Relaxed structures from a DFT study of interstitial Li at the intrinsic stacking fault on (111) in Ge (Fd-3m)

They can include metastable forms, forms that only their symmetry keeps from distorting, and reference structures, such as a clean host or a free molecule. Many lattices were held, and may come from another functional. Learned potentials proposed many of the starting structures, and made any amorphous part.

A periodic cell with the fault and a point defect at one site (192 Ge and 1 Li atoms, charge +1), relaxed in r2SCAN:
193
Lattice="12.0491 -6.9566 0 0 13.9131 0 0 0 26.2725" pbc="T T T"
Li 2.001 1.157 1.61
Ge 10.031 -3.474 2.435
Ge 8.046 0.004 2.435
Ge 12.037 0.01 2.433
Ge 6.031 3.483 2.433
Ge 10.036 3.463 2.435
Ge 4.026 6.966 2.435
Ge 8.017 6.961 2.435
Ge 2.007 10.424 2.435
Ge 6.026 10.42 2.433
Ge 4.082 -0.04 2.467
Ge 2.006 3.555 2.467
Ge 11.978 6.916 2.468
Ge 12.031 -4.629 3.279
Ge 6.078 -1.191 3.288
Ge 10.045 -1.16 3.269
Ge 4.031 2.328 3.277
Ge 8.028 2.315 3.269
Ge 12.047 2.322 3.269
Ge 6.02 5.796 3.269
Ge 9.984 5.764 3.289
Ge 2.007 5.86 3.288
Ge 4.018 9.278 3.269
Ge 8.034 9.273 3.269
Ge 2.006 12.734 3.278
Ge 2.007 -1.159 5.738
Ge 6.026 -1.16 5.744
Ge 10.039 -1.158 5.727
Ge -0.001 2.318 5.738
Ge 4.014 2.317 5.737
Ge 8.033 2.319 5.727
Ge 12.047 2.317 5.727
Ge 2.007 5.8 5.744
Ge 6.024 5.799 5.728
Ge 10.036 5.795 5.745
Ge 4.016 9.274 5.727
Ge 8.03 9.276 5.728
Ge 10.036 -5.795 6.548
Ge 12.045 -2.316 6.548
Ge 6.027 1.162 6.548
Ge 10.04 1.16 6.546
Ge 4.019 4.639 6.547
Ge 6.024 8.117 6.547
Ge -0.001 11.59 6.547
Ge 4.016 11.59 6.548
Ge 8.037 -2.321 6.551
Ge 2.007 1.159 6.551
Ge 8.026 4.635 6.551
Ge 2.008 8.121 6.551
Ge 8.032 -2.32 9.006
Ge 12.047 -2.319 9.004
Ge 2.006 1.159 9.007
Ge 6.022 1.159 9.004
Ge 10.039 1.159 9.002
Ge 4.015 4.637 9.004
Ge 8.029 4.636 9.006
Ge 12.048 4.637 9.004
Ge 2.006 8.117 9.006
Ge 6.023 8.116 9.003
Ge 10.039 8.115 9.005
Ge 4.015 11.593 9.005
Ge 6.024 -3.479 9.824
Ge 10.04 -3.479 9.824
Ge 4.016 -0.001 9.823
Ge 8.032 0 9.822
Ge 12.048 0.001 9.824
Ge 2.007 3.479 9.822
Ge 6.022 3.478 9.826
Ge 10.04 3.478 9.822
Ge 4.016 6.957 9.822
Ge 8.031 6.956 9.822
Ge 12.047 6.956 9.825
Ge 2.007 10.436 9.825
Ge 6.025 -3.478 12.3
Ge 10.042 -3.478 12.299
Ge 0 0 12.3
Ge 4.017 0 12.298
Ge 8.034 0.001 12.297
Ge 2.009 3.479 12.298
Ge 6.025 3.478 12.301
Ge 10.042 3.479 12.297
Ge 0 6.957 12.299
Ge 4.017 6.957 12.297
Ge 8.033 6.957 12.297
Ge 2.009 10.436 12.299
Ge 10.04 -5.797 13.122
Ge 4.016 -2.319 13.122
Ge 8.032 -2.318 13.121
Ge 2.008 1.16 13.121
Ge 6.024 1.158 13.121
Ge 10.04 1.16 13.121
Ge -0.001 4.638 13.122
Ge 4.015 4.638 13.122
Ge 8.033 4.638 13.121
Ge 2.008 8.116 13.12
Ge 6.024 8.115 13.122
Ge -0.001 11.593 13.122
Ge 10.041 -5.796 15.597
Ge 4.017 -2.318 15.597
Ge 8.033 -2.317 15.596
Ge 2.009 1.161 15.597
Ge 6.026 1.16 15.597
Ge 10.041 1.161 15.597
Ge 0 4.638 15.597
Ge 4.017 4.639 15.597
Ge 8.034 4.639 15.596
Ge 2.009 8.116 15.596
Ge 6.025 8.116 15.597
Ge 0 11.594 15.597
Ge 6.026 -3.477 16.416
Ge 10.041 -3.477 16.414
Ge 0.001 0.001 16.415
Ge 4.018 0.001 16.415
Ge 8.034 0.001 16.416
Ge 2.009 3.48 16.415
Ge 6.027 3.48 16.413
Ge 10.042 3.48 16.417
Ge 0.001 6.958 16.416
Ge 4.018 6.958 16.417
Ge 8.034 6.958 16.416
Ge 2.009 10.435 16.414
Ge 12.048 -6.956 18.871
Ge 6.024 -3.478 18.873
Ge 10.037 -3.476 18.869
Ge 4.017 0 18.872
Ge 8.033 0.001 18.873
Ge 2.008 3.481 18.872
Ge 6.027 3.481 18.869
Ge 10.041 3.479 18.873
Ge 0 6.957 18.872
Ge 4.017 6.958 18.873
Ge 8.032 6.958 18.872
Ge 2.008 10.432 18.869
Ge 8.033 -4.637 19.689
Ge 12.047 -4.635 19.681
Ge 6.026 -1.159 19.688
Ge 10.041 -1.158 19.689
Ge 4.02 2.322 19.68
Ge 8.033 2.32 19.689
Ge 2.009 5.799 19.688
Ge 6.025 5.798 19.688
Ge 10.04 5.798 19.688
Ge 0 9.276 19.689
Ge 4.017 9.277 19.689
Ge 2.008 12.751 19.68
Ge 8.03 -4.636 22.148
Ge 12.033 -4.629 22.139
Ge 6.026 -1.16 22.147
Ge 10.039 -1.158 22.148
Ge 4.031 2.327 22.139
Ge 8.033 2.32 22.148
Ge 2.008 5.8 22.147
Ge 6.025 5.798 22.147
Ge 10.038 5.797 22.147
Ge -0.001 9.274 22.148
Ge 4.016 9.275 22.148
Ge 2.007 12.736 22.138
Ge 2.008 1.16 22.897
Ge 4.02 -2.32 22.966
Ge 8.034 -2.318 22.967
Ge 6.028 1.157 22.966
Ge 10.04 1.16 22.967
Ge 0 4.642 22.966
Ge 4.016 4.643 22.965
Ge 8.032 4.638 22.967
Ge 12.044 4.636 22.965
Ge 2.009 8.118 22.967
Ge 6.024 8.116 22.967
Ge 10.036 8.114 22.966
Ge 2.006 1.159 25.343
Ge 10.028 -5.79 25.425
Ge 8.031 -2.317 25.426
Ge 12.036 -2.315 25.425
Ge 6.034 1.166 25.425
Ge 10.04 1.159 25.426
Ge 4.026 4.642 25.424
Ge 8.034 4.639 25.425
Ge 2.008 8.114 25.425
Ge 6.023 8.115 25.426
Ge 0 11.581 25.425
Ge 4.014 11.582 25.425
Ge 6.027 -3.48 26.247
Ge 4.033 -0.01 26.237
Ge 8.035 -0.001 26.25
Ge 2.007 3.498 26.237
Ge 6.028 3.481 26.249
Ge 10.037 3.477 26.25
Ge 12.029 6.946 26.236
Ge 0 6.96 26.247
Ge 4.015 6.959 26.25
Ge 8.029 6.955 26.25
Ge 10.036 -3.476 26.251
Ge 2.007 10.43 26.251

A periodic cell with the fault and a point defect at one site (192 Ge and 1 Li atoms, charge +1), relaxed in r2SCAN:
193
Lattice="12.0491 -6.9566 0 0 13.9131 0 0 0 26.2725" pbc="T T T"
Ge 8.089 -0.035 0.014
Ge 11.99 6.922 0.015
Ge 4.015 7.022 0.015
Ge 10.038 -3.478 2.45
Ge 4.016 -0.015 2.45
Ge 12.046 0.002 2.448
Ge 6.037 3.485 2.45
Ge 10.042 3.479 2.449
Ge 8.034 6.957 2.449
Ge 2.008 10.432 2.45
Ge 6.025 10.431 2.449
Ge 8.037 -0.004 2.467
Ge 1.995 3.485 2.45
Ge 4.016 6.962 2.467
Ge 12.043 6.953 2.468
Ge 4.016 2.319 3.247
Ge 8.033 -4.638 3.269
Ge 12.042 -4.638 3.273
Ge 6.028 -1.166 3.272
Ge 10.046 -1.163 3.276
Ge 8.039 2.318 3.272
Ge 2.004 5.803 3.272
Ge 6.027 5.803 3.272
Ge 10.035 5.793 3.277
Ge 0 9.276 3.269
Ge 4.017 9.281 3.277
Ge 2.005 12.748 3.272
Ge 8.034 -4.638 5.728
Ge 2.009 -1.16 5.731
Ge 6.025 -1.161 5.731
Ge 10.043 -1.161 5.734
Ge -0.001 2.32 5.732
Ge 4.017 2.319 5.715
Ge 8.034 2.319 5.731
Ge 2.007 5.798 5.731
Ge 6.026 5.799 5.731
Ge 10.039 5.796 5.734
Ge 0 9.276 5.728
Ge 4.017 9.278 5.734
Ge 10.041 -5.797 6.546
Ge 4.017 -2.317 6.548
Ge 8.034 -2.319 6.546
Ge 2.01 1.16 6.54
Ge 6.025 1.16 6.54
Ge 10.043 1.159 6.546
Ge 0.002 4.638 6.548
Ge 4.017 4.637 6.539
Ge 8.032 4.637 6.548
Ge 2.009 8.118 6.546
Ge 6.026 8.118 6.546
Ge 0 11.594 6.546
Ge 10.042 -5.797 9.002
Ge 4.017 -2.318 9.003
Ge 8.032 -2.319 9.002
Ge 2.01 1.161 8.998
Ge 6.023 1.161 8.998
Ge 10.041 1.16 9.001
Ge 0.001 4.638 9.003
Ge 4.016 4.636 8.998
Ge 8.032 4.637 9.003
Ge 2.007 8.116 9.002
Ge 6.025 8.116 9.002
Ge 0.001 11.595 9.002
Ge 6.025 -3.478 9.822
Ge 10.042 -3.478 9.82
Ge 0.002 0.001 9.82
Ge 4.017 0.001 9.82
Ge 8.032 0.001 9.817
Ge 2.009 3.479 9.82
Ge 6.025 3.478 9.821
Ge 10.042 3.479 9.819
Ge 0 6.957 9.822
Ge 4.017 6.956 9.817
Ge 8.034 6.957 9.819
Ge 2.009 10.435 9.82
Ge 6.025 -3.477 12.298
Ge 10.042 -3.477 12.295
Ge 0.002 0.002 12.296
Ge 4.018 0.002 12.295
Ge 8.033 0.002 12.293
Ge 2.01 3.48 12.295
Ge 6.025 3.48 12.297
Ge 10.042 3.48 12.294
Ge 0.001 6.958 12.297
Ge 4.018 6.957 12.293
Ge 8.034 6.958 12.294
Ge 2.01 10.436 12.295
Ge 10.041 -5.796 13.117
Ge 4.016 -2.317 13.12
Ge 8.033 -2.317 13.117
Ge 2.009 1.161 13.119
Ge 6.024 1.161 13.119
Ge 10.04 1.16 13.117
Ge 0.001 4.638 13.12
Ge 4.016 4.638 13.119
Ge 8.033 4.638 13.119
Ge 2.009 8.116 13.117
Ge 6.025 8.116 13.117
Ge 0 11.595 13.117
Ge 10.042 -5.797 15.592
Ge 4.017 -2.317 15.596
Ge 8.033 -2.318 15.592
Ge 2.01 1.161 15.594
Ge 6.024 1.16 15.594
Ge 10.041 1.16 15.592
Ge 0.002 4.637 15.596
Ge 4.016 4.638 15.594
Ge 8.032 4.637 15.594
Ge 2.009 8.116 15.592
Ge 6.025 8.116 15.592
Ge 0.001 11.595 15.592
Ge 6.026 -3.477 16.412
Ge 10.042 -3.478 16.411
Ge 0.002 0.001 16.41
Ge 4.017 0.003 16.417
Ge 8.033 0.001 16.41
Ge 2.011 3.478 16.416
Ge 6.024 3.479 16.416
Ge 10.042 3.479 16.411
Ge 0.001 6.958 16.411
Ge 4.017 6.957 16.411
Ge 8.034 6.957 16.411
Ge 2.009 10.436 16.412
Ge 10.039 -3.479 18.867
Ge 0 -0.001 18.865
Ge 4.016 0 18.875
Ge 8.031 -0.001 18.865
Ge 12.047 0 18.867
Ge 2.008 3.477 18.875
Ge 6.023 3.477 18.874
Ge 10.041 3.477 18.867
Ge 4.015 6.955 18.865
Ge 8.033 6.956 18.866
Ge 2.007 10.433 18.867
Ge 6.024 10.433 18.868
Ge 8.033 -4.639 19.685
Ge 12.047 -4.639 19.683
Ge 6.025 -1.161 19.683
Ge 10.038 -1.159 19.679
Ge 4.016 2.318 19.698
Ge 8.034 2.318 19.682
Ge 2.008 5.798 19.683
Ge 6.025 5.798 19.682
Ge 10.043 5.798 19.679
Ge 0 9.275 19.685
Ge 4.016 9.272 19.68
Ge 2.007 12.752 19.683
Ge 12.041 -4.64 22.141
Ge 6.027 -1.167 22.141
Ge 10.034 -1.158 22.136
Ge 8.038 2.317 22.141
Ge 2.003 5.802 22.141
Ge 6.027 5.802 22.14
Ge 10.045 5.799 22.136
Ge -0.001 9.274 22.144
Ge 4.016 9.268 22.137
Ge 8.031 9.274 22.144
Ge 2.003 12.746 22.141
Ge 4.015 2.318 22.165
Ge 12.043 -2.317 22.945
Ge 8.037 4.639 22.945
Ge 4.016 11.588 22.946
Ge 8.035 -2.322 22.965
Ge 1.996 1.151 22.963
Ge 6.036 1.151 22.963
Ge 10.043 1.157 22.964
Ge 12.046 4.635 22.965
Ge 4.016 4.651 22.962
Ge 2.008 8.118 22.965
Ge 6.024 8.117 22.965
Ge 10.038 8.113 22.965
Ge 8.032 -2.333 25.423
Ge 11.988 -2.285 25.398
Ge 1.916 1.106 25.427
Ge 6.112 1.106 25.427
Ge 10.049 1.164 25.423
Ge 12.047 4.623 25.424
Ge 4.013 4.74 25.427
Ge 8.089 4.669 25.398
Ge 1.996 8.122 25.423
Ge 6.034 8.119 25.423
Ge 10.028 8.121 25.424
Ge 4.016 11.524 25.399
Li 4.015 2.318 25.855
Ge 10.03 -3.485 26.264
Ge 4.014 -0.107 26.257
Ge 12.048 0.013 26.262
Ge 1.915 3.53 26.258
Ge 6.113 3.53 26.257
Ge 10.05 3.471 26.263
Ge 8.032 6.967 26.263
Ge 1.997 10.428 26.264
Ge 6.035 10.426 26.263

A periodic cell with the fault and a point defect at one site (192 Ge and 1 Li atoms, charge +1), relaxed in r2SCAN:
193
Lattice="12.0491 -6.9566 0 0 13.9131 0 0 0 26.2725" pbc="T T T"
Ge 6.024 -3.477 2.435
Ge 10.041 -3.478 2.438
Ge 0 0.001 2.435
Ge 4.016 0.001 2.439
Ge 8.032 0.001 2.437
Ge 2.008 3.479 2.439
Ge 6.023 3.478 2.437
Ge 10.04 3.479 2.438
Ge 0 6.956 2.435
Ge 4.016 6.956 2.437
Ge 8.032 6.957 2.438
Ge 2.008 10.436 2.438
Ge 8.032 -4.637 3.249
Ge 0 9.276 3.249
Ge 2.008 -1.157 3.254
Ge 6.025 -1.158 3.254
Ge 10.041 -1.158 3.251
Ge 0.001 2.319 3.254
Ge 4.017 2.32 3.256
Ge 8.032 2.319 3.254
Ge 2.009 5.798 3.254
Ge 6.024 5.797 3.254
Ge 10.042 5.799 3.251
Ge 4.017 9.276 3.251
Ge 8.032 -4.637 5.706
Ge 2.008 -1.159 5.713
Ge 6.025 -1.159 5.713
Ge 10.039 -1.158 5.709
Ge 0 2.319 5.713
Ge 4.016 2.319 5.716
Ge 8.032 2.319 5.713
Ge 2.009 5.797 5.713
Ge 6.024 5.797 5.713
Ge 10.043 5.799 5.708
Ge 0 9.275 5.706
Ge 4.016 9.274 5.709
Ge 10.039 -5.795 6.524
Ge 8.033 -2.32 6.524
Ge 12.048 -2.317 6.523
Ge 2.009 1.16 6.533
Ge 6.024 1.16 6.533
Ge 10.042 1.161 6.524
Ge 4.017 4.637 6.533
Ge 8.036 4.64 6.522
Ge 2.007 8.117 6.524
Ge 6.026 8.117 6.525
Ge 0 11.592 6.524
Ge 4.017 11.593 6.523
Ge 10.035 -5.795 8.98
Ge 8.031 -2.325 8.98
Ge 12.039 -2.314 8.978
Ge 2.005 1.157 8.994
Ge 6.025 1.158 8.994
Ge 10.044 1.161 8.98
Ge 4.016 4.639 8.994
Ge 8.042 4.643 8.977
Ge 2.003 8.117 8.98
Ge 6.028 8.117 8.98
Ge -0.001 11.588 8.98
Ge 4.016 11.583 8.978
Ge 6.025 -3.48 9.808
Ge 10.04 -3.479 9.806
Ge 4.016 -0.013 9.802
Ge 8.039 -0.005 9.793
Ge 1.997 3.484 9.802
Ge 6.036 3.485 9.802
Ge 10.042 3.477 9.807
Ge -0.001 6.958 9.808
Ge 4.016 6.964 9.793
Ge 8.033 6.957 9.807
Ge 12.041 6.951 9.792
Ge 2.007 10.434 9.806
Ge 6.037 -3.486 12.283
Ge 10.031 -3.485 12.281
Ge 4.017 -0.104 12.285
Ge 8.091 -0.034 12.263
Ge 1.919 3.529 12.285
Ge 6.114 3.529 12.285
Ge 10.052 3.472 12.281
Ge 11.992 6.923 12.262
Ge 0 6.97 12.284
Ge 4.016 7.023 12.263
Ge 8.033 6.968 12.282
Ge 1.998 10.428 12.281
Li 4.017 2.319 12.7
Ge 10.029 -5.791 13.13
Ge 8.033 -2.333 13.131
Ge 1.919 1.107 13.128
Ge 6.112 1.106 13.128
Ge 10.05 1.165 13.131
Ge 4.015 4.739 13.128
Ge 1.996 8.122 13.131
Ge 6.035 8.12 13.131
Ge -0.001 11.58 13.13
Ge 11.99 -2.286 13.151
Ge 8.089 4.67 13.152
Ge 4.016 11.526 13.151
Ge 8.033 -2.321 15.606
Ge 12.041 -2.316 15.621
Ge 1.997 1.152 15.61
Ge 6.036 1.151 15.611
Ge 10.041 1.16 15.606
Ge 8.04 4.642 15.622
Ge 4.015 4.651 15.611
Ge 2.007 8.117 15.606
Ge 6.025 8.115 15.606
Ge 10.038 8.116 15.606
Ge -0.001 11.592 15.606
Ge 4.015 11.585 15.621
Ge 6.029 -3.481 16.432
Ge 10.037 -3.481 16.435
Ge 4.016 -0.003 16.42
Ge 8.042 -0.006 16.437
Ge 2.006 3.479 16.42
Ge 6.026 3.479 16.418
Ge 10.045 3.476 16.435
Ge 0 6.962 16.432
Ge 4.016 6.967 16.437
Ge 8.033 6.961 16.435
Ge 12.04 6.951 16.433
Ge 2.003 10.432 16.435
Ge 10.038 -3.48 18.891
Ge 4.014 0 18.881
Ge 8.033 -0.002 18.893
Ge 12.047 0.001 18.887
Ge 2.007 3.477 18.881
Ge 6.022 3.477 18.879
Ge 10.04 3.477 18.891
Ge 4.014 6.958 18.893
Ge 8.031 6.957 18.891
Ge 12.045 6.954 18.889
Ge 2.005 10.433 18.891
Ge 6.024 10.433 18.887
Ge 2.007 -1.159 19.701
Ge 6.022 -1.161 19.701
Ge 10.042 -1.161 19.705
Ge -0.001 2.318 19.701
Ge 4.015 2.319 19.698
Ge 8.031 2.319 19.701
Ge 12.048 2.318 19.707
Ge 2.006 5.796 19.701
Ge 6.023 5.795 19.701
Ge 10.038 5.796 19.705
Ge 4.015 9.277 19.705
Ge 8.031 9.275 19.707
Ge 8.031 -4.638 22.165
Ge 2.007 -1.159 22.16
Ge 6.022 -1.16 22.16
Ge 10.041 -1.16 22.163
Ge -0.001 2.318 22.16
Ge 4.015 2.319 22.158
Ge 8.03 2.319 22.161
Ge 12.048 2.318 22.164
Ge 2.006 5.796 22.16
Ge 6.023 5.795 22.161
Ge 10.039 5.797 22.163
Ge 4.015 9.276 22.163
Ge 10.04 -5.796 22.978
Ge 4.015 -2.317 22.978
Ge 8.032 -2.318 22.978
Ge 2.008 1.16 22.976
Ge 6.023 1.159 22.976
Ge 10.039 1.16 22.978
Ge 0 4.637 22.978
Ge 4.015 4.637 22.976
Ge 8.032 4.638 22.978
Ge 2.008 8.116 22.977
Ge 6.023 8.115 22.978
Ge 0 11.594 22.978
Ge 10.04 -5.797 25.436
Ge 4.015 -2.317 25.436
Ge 8.032 -2.318 25.436
Ge 2.009 1.16 25.435
Ge 6.023 1.159 25.435
Ge 10.039 1.16 25.436
Ge 0 4.637 25.436
Ge 4.015 4.638 25.435
Ge 8.032 4.638 25.436
Ge 2.008 8.116 25.436
Ge 6.023 8.115 25.436
Ge -0.001 11.594 25.436
Ge 6.024 -3.477 26.25
Ge 0.001 0.001 26.249
Ge 0 6.957 26.25
Ge 10.041 -3.478 26.252
Ge 4.016 0.001 26.253
Ge 8.032 0.001 26.252
Ge 2.008 3.479 26.253
Ge 6.024 3.479 26.251
Ge 10.04 3.479 26.252
Ge 4.016 6.956 26.252
Ge 8.032 6.957 26.252
Ge 2.008 10.436 26.252

A periodic cell with the fault and a point defect at one site (192 Ge and 1 Li atoms, charge +1), relaxed in r2SCAN:
193
Lattice="12.0491 -6.9566 0 0 13.9131 0 0 0 26.2725" pbc="T T T"
Ge 10.039 -3.479 2.44
Ge 4.016 -0.018 2.431
Ge 8.035 -0.002 2.439
Ge 12.047 0 2.438
Ge 1.993 3.486 2.432
Ge 6.039 3.486 2.429
Ge 10.042 3.478 2.44
Ge 4.016 6.958 2.439
Ge 8.034 6.957 2.44
Ge 12.046 6.954 2.438
Ge 2.007 10.432 2.44
Ge 6.024 10.432 2.438
Ge 4.017 2.318 3.191
Ge 8.033 -4.638 3.258
Ge 12.046 -4.641 3.257
Ge 6.029 -1.163 3.256
Ge 10.042 -1.161 3.258
Ge 8.036 2.316 3.257
Ge 2.009 5.801 3.257
Ge 6.024 5.801 3.257
Ge 10.04 5.796 3.258
Ge 0 9.274 3.258
Ge 4.017 9.276 3.258
Ge 2.004 12.751 3.257
Ge 4.016 2.318 5.638
Ge 8.032 -4.637 5.716
Ge 12.038 -4.63 5.717
Ge 6.023 -1.173 5.715
Ge 10.039 -1.158 5.716
Ge 8.043 2.326 5.716
Ge 1.996 5.803 5.716
Ge 6.036 5.802 5.717
Ge 10.043 5.799 5.717
Ge 0 9.276 5.717
Ge 4.016 9.273 5.716
Ge 2.009 12.74 5.717
Ge 8.036 -2.32 6.539
Ge 12.045 -2.315 6.541
Ge 1.99 1.149 6.529
Ge 6.043 1.149 6.528
Ge 10.044 1.157 6.54
Ge 8.038 4.641 6.54
Ge 12.046 4.637 6.54
Ge 4.016 4.658 6.528
Ge 2.008 8.12 6.54
Ge 6.024 8.12 6.539
Ge 10.038 8.115 6.539
Ge 4.017 11.589 6.54
Li 4.018 2.32 8.183
Ge 8.035 -2.333 8.995
Ge 12.038 -2.313 8.995
Ge 1.94 1.12 9.029
Ge 6.092 1.118 9.028
Ge 10.055 1.165 8.996
Ge 8.04 4.643 8.995
Ge 12.045 4.623 8.995
Ge 4.015 4.717 9.027
Ge 1.996 8.126 8.996
Ge 6.035 8.127 8.995
Ge 10.026 8.121 8.995
Ge 4.016 11.582 8.994
Ge 6.026 -3.474 9.834
Ge 10.042 -3.48 9.833
Ge 4.017 -0.021 9.841
Ge 1.991 3.489 9.841
Ge 6.041 3.488 9.841
Ge 10.038 3.476 9.833
Ge 0.004 6.957 9.835
Ge 8.029 6.957 9.832
Ge 2.006 10.438 9.833
Ge 8.088 -0.031 9.852
Ge 11.994 6.926 9.853
Ge 4.016 7.021 9.852
Ge 6.026 -3.476 12.308
Ge 10.042 -3.478 12.308
Ge 4.017 0.001 12.316
Ge 8.038 -0.001 12.324
Ge 2.008 3.479 12.316
Ge 6.026 3.48 12.317
Ge 10.041 3.479 12.308
Ge 0.001 6.958 12.309
Ge 4.016 6.962 12.324
Ge 8.032 6.958 12.307
Ge 12.045 6.955 12.325
Ge 2.008 10.437 12.308
Ge 10.035 -5.795 13.138
Ge 8.033 -2.323 13.137
Ge 12.046 -2.317 13.134
Ge 2.007 1.159 13.135
Ge 6.024 1.159 13.135
Ge 10.044 1.162 13.138
Ge 4.016 4.639 13.135
Ge 8.035 4.641 13.134
Ge 12.048 4.633 13.138
Ge 2.004 8.12 13.138
Ge 6.027 8.119 13.137
Ge 4.015 11.592 13.134
Ge 10.039 -5.795 15.612
Ge 4.016 -2.317 15.61
Ge 8.033 -2.319 15.612
Ge 2.008 1.161 15.612
Ge 6.025 1.16 15.612
Ge 10.042 1.161 15.613
Ge 0 4.638 15.61
Ge 4.016 4.64 15.612
Ge 8.034 4.639 15.61
Ge 2.008 8.119 15.613
Ge 6.025 8.117 15.612
Ge -0.001 11.594 15.613
Ge 6.025 -3.477 16.429
Ge 10.042 -3.477 16.433
Ge 0 0.001 16.429
Ge 4.017 0.001 16.431
Ge 8.034 0.001 16.431
Ge 2.009 3.48 16.431
Ge 6.026 3.48 16.428
Ge 10.041 3.48 16.433
Ge 0.001 6.958 16.43
Ge 4.017 6.959 16.431
Ge 8.033 6.958 16.432
Ge 2.009 10.437 16.433
Ge 12.047 -6.956 18.885
Ge 10.039 -3.478 18.889
Ge 4.014 0 18.888
Ge 8.031 0 18.887
Ge 12.048 0 18.887
Ge 2.006 3.478 18.888
Ge 6.023 3.478 18.885
Ge 10.039 3.478 18.889
Ge 4.015 6.956 18.888
Ge 8.031 6.956 18.889
Ge 2.007 10.434 18.889
Ge 6.022 10.435 18.885
Ge 8.031 -4.638 19.702
Ge 12.047 -4.638 19.703
Ge 2.006 -1.159 19.702
Ge 6.023 -1.16 19.702
Ge 10.04 -1.159 19.702
Ge 4.015 2.319 19.702
Ge 8.031 2.319 19.702
Ge 12.048 2.319 19.703
Ge 2.007 5.798 19.703
Ge 6.023 5.797 19.703
Ge 10.04 5.798 19.703
Ge 4.016 9.275 19.703
Ge 12.047 -4.639 22.161
Ge 6.023 -1.161 22.16
Ge 10.039 -1.16 22.161
Ge 4.015 2.318 22.161
Ge 8.031 2.318 22.161
Ge 12.048 2.317 22.162
Ge 2.006 5.797 22.162
Ge 6.023 5.795 22.161
Ge 10.04 5.796 22.161
Ge 4.016 9.274 22.161
Ge 8.031 9.274 22.161
Ge 2.006 12.753 22.161
Ge 8.032 -2.32 22.977
Ge 12.047 -2.32 22.976
Ge 2.007 1.159 22.977
Ge 6.023 1.158 22.976
Ge 10.04 1.159 22.978
Ge 4.015 4.637 22.977
Ge 8.033 4.637 22.976
Ge 2.008 8.116 22.978
Ge 6.024 8.114 22.978
Ge 10.039 8.115 22.978
Ge -0.001 11.593 22.978
Ge 4.015 11.593 22.975
Ge 8.033 -2.321 25.436
Ge 12.046 -2.319 25.434
Ge 2.006 1.157 25.435
Ge 6.025 1.157 25.435
Ge 10.04 1.158 25.437
Ge 4.015 4.638 25.435
Ge 8.036 4.638 25.434
Ge 2.008 8.115 25.437
Ge 6.025 8.114 25.436
Ge 10.04 8.115 25.437
Ge -0.001 11.592 25.437
Ge 4.015 11.59 25.433
Ge 4.016 -0.004 26.246
Ge 2.006 3.478 26.246
Ge 6.027 3.479 26.244
Ge 6.025 -3.479 26.251
Ge 10.041 -3.48 26.254
Ge 8.033 -0.002 26.253
Ge 10.041 3.477 26.254
Ge 0 6.956 26.252
Ge 4.017 6.956 26.253
Ge 8.033 6.955 26.254
Ge 2.008 10.434 26.254
Ge -0.001 13.911 26.252
